Relaxed structures: I-42m V3S(110) on F-43m CdTe(110)

2 cells of V3S(110) on 2 of CdTe(110), with [001] along [1-10]; the film is strained by +2.1% and −1.6% in the plane and −0.2% along its normal. The learned potential PET-MAD placed the film on the substrate, for up to three pairs of terminations. DFT then relaxed up to 6 Å on each side of the interface, with the rest of the substrate held and the rest of the film rigid, and the same atoms of each slab alone.

The interface (20 Cd, 16 S, 20 Te and 48 V atoms), relaxed in r2SCAN+rVV10:
104
Lattice="4.6152 0 0 0 13.0538 0 0 0 48" pbc="T T F"
Te 4.613 5.041 6.856
Te 4.613 11.568 6.856
Cd 2.304 3.733 7.663
Cd 2.304 10.26 7.663
Cd 4.614 6.459 9.277
Cd 4.614 12.986 9.277
Te 2.305 1.579 9.405
Te 2.305 8.106 9.405
Cd 2.308 3.264 11.667
Te 0 4.895 11.667
Cd 2.308 9.79 11.667
Te 0 11.422 11.667
Cd 0 0 13.975
Te 2.308 1.632 13.975
Cd 0 6.527 13.975
Te 2.308 8.159 13.975
Cd 2.308 3.264 16.282
Te 0 4.895 16.282
Cd 2.308 9.79 16.282
Te 0 11.422 16.282
Cd 0 0 18.59
Te 2.308 1.632 18.59
Cd 0 6.527 18.59
Te 2.308 8.159 18.59
Cd 2.308 3.264 20.898
Te 0 4.895 20.898
Cd 2.308 9.79 20.898
Te 0 11.422 20.898
Cd 0 0 23.205
Te 2.308 1.632 23.205
Cd 0 6.527 23.205
Te 2.308 8.159 23.205
Cd 2.432 3.366 25.361
Te 0.122 4.948 25.521
Cd 2.1 9.783 25.516
Te 4.428 11.459 25.565
Te 3.307 8.101 27.54
Te 1.624 1.78 27.614
Cd 1.412 5.888 27.885
Cd 3.833 12.839 28.02
V 3.45 6.209 29.731
V 2.305 3.752 29.796
V 1.279 12.797 29.902
V 0.213 1.877 30.007
V 0.109 10.305 29.987
S 4.604 4.219 30.137
V 2.462 8.433 30.106
S 2.412 10.785 30.111
S 0.15 8.035 30.45
S 2.508 1.584 30.611
V 1.302 6.065 30.911
V 3.687 12.622 30.96
V 1.258 3.455 32.112
V 3.616 10.014 32.128
V 3.531 4.814 32.213
V 1.288 11.348 32.241
V 1.247 0.66 32.346
V 3.521 7.187 32.299
V 1.279 8.672 32.396
V 3.644 2.177 32.479
V 1.338 5.924 33.428
V 3.674 12.452 33.474
S 0.114 4.002 34.101
S 2.442 10.516 34.118
S 0.147 7.78 34.222
S 2.476 1.246 34.262
V 2.416 3.608 34.601
V 2.449 8.227 34.648
V 0.127 10.131 34.612
V 0.152 1.715 34.658
V 3.631 5.899 34.924
V 1.323 12.425 34.924
V 1.325 5.898 36.247
V 3.632 12.425 36.247
V 2.429 1.663 36.523
V 0.127 3.608 36.525
V 0.121 8.19 36.523
V 2.435 10.134 36.525
S 0.133 1.261 36.947
S 2.447 4.011 36.94
S 2.441 7.788 36.947
S 0.139 10.537 36.94
V 3.681 5.899 37.656
V 1.374 12.425 37.656
V 3.581 0.584 38.883
V 1.224 1.926 38.866
V 3.532 3.335 38.859
V 1.276 4.679 38.882
V 1.274 7.111 38.883
V 3.532 8.453 38.866
V 1.224 9.861 38.859
V 3.583 11.206 38.882
V 3.642 5.894 40.11
V 1.335 12.421 40.11
V 2.456 1.742 40.917
V 0.152 3.522 40.914
V 0.148 8.269 40.917
V 2.459 10.049 40.914
S 0.181 1.205 41.075
S 2.492 4.058 41.082
S 2.488 7.732 41.075
S 0.185 10.585 41.082
V 1.113 5.893 41.211
V 3.421 12.42 41.211

The strained slab of I-42m V3S(110) alone (16 S and 48 V atoms), relaxed in r2SCAN+rVV10:
64
Lattice="4.6152 0 0 0 13.0538 0 0 0 25.6" pbc="T T F"
V 3.422 5.808 7.214
V 1.115 12.334 7.214
S 2.462 1.131 7.32
V 0.108 1.656 7.348
V 2.423 3.438 7.34
S 0.163 3.962 7.286
S 0.154 7.658 7.321
V 2.415 8.184 7.348
V 0.116 9.965 7.339
S 2.471 10.49 7.283
V 1.323 5.805 8.227
V 3.631 12.332 8.227
V 1.256 0.478 9.484
V 3.56 1.836 9.462
V 1.256 3.245 9.454
V 3.567 4.6 9.483
V 3.563 7.005 9.485
V 1.252 8.363 9.462
V 3.564 9.772 9.453
V 1.26 11.127 9.482
V 1.369 5.8 10.695
V 3.677 12.327 10.695
S 2.47 1.151 11.404
S 0.164 3.919 11.402
S 0.162 7.677 11.405
S 2.472 10.446 11.402
V 0.152 1.592 11.845
V 2.462 3.479 11.841
V 2.46 8.119 11.845
V 0.154 10.006 11.841
V 3.648 5.798 12.142
V 1.341 12.325 12.142
V 1.342 5.798 13.466
V 3.65 12.325 13.466
V 2.446 1.562 13.741
V 0.145 3.507 13.743
V 0.139 8.089 13.741
V 2.452 10.034 13.743
S 0.151 1.161 14.165
S 2.464 3.91 14.159
S 2.458 7.688 14.165
S 0.157 10.437 14.159
V 3.699 5.798 14.875
V 1.391 12.325 14.875
V 3.599 0.484 16.102
V 1.242 1.826 16.085
V 3.549 3.234 16.078
V 1.293 4.579 16.101
V 1.291 7.011 16.102
V 3.55 8.352 16.085
V 1.242 9.761 16.078
V 3.601 11.106 16.101
V 3.66 5.793 17.329
V 1.352 12.32 17.329
V 2.473 1.642 18.135
V 0.169 3.422 18.133
V 0.166 8.168 18.135
V 2.477 9.948 18.133
S 0.198 1.104 18.294
S 2.51 3.957 18.301
S 2.506 7.631 18.294
S 0.202 10.484 18.301
V 1.131 5.793 18.429
V 3.438 12.32 18.429
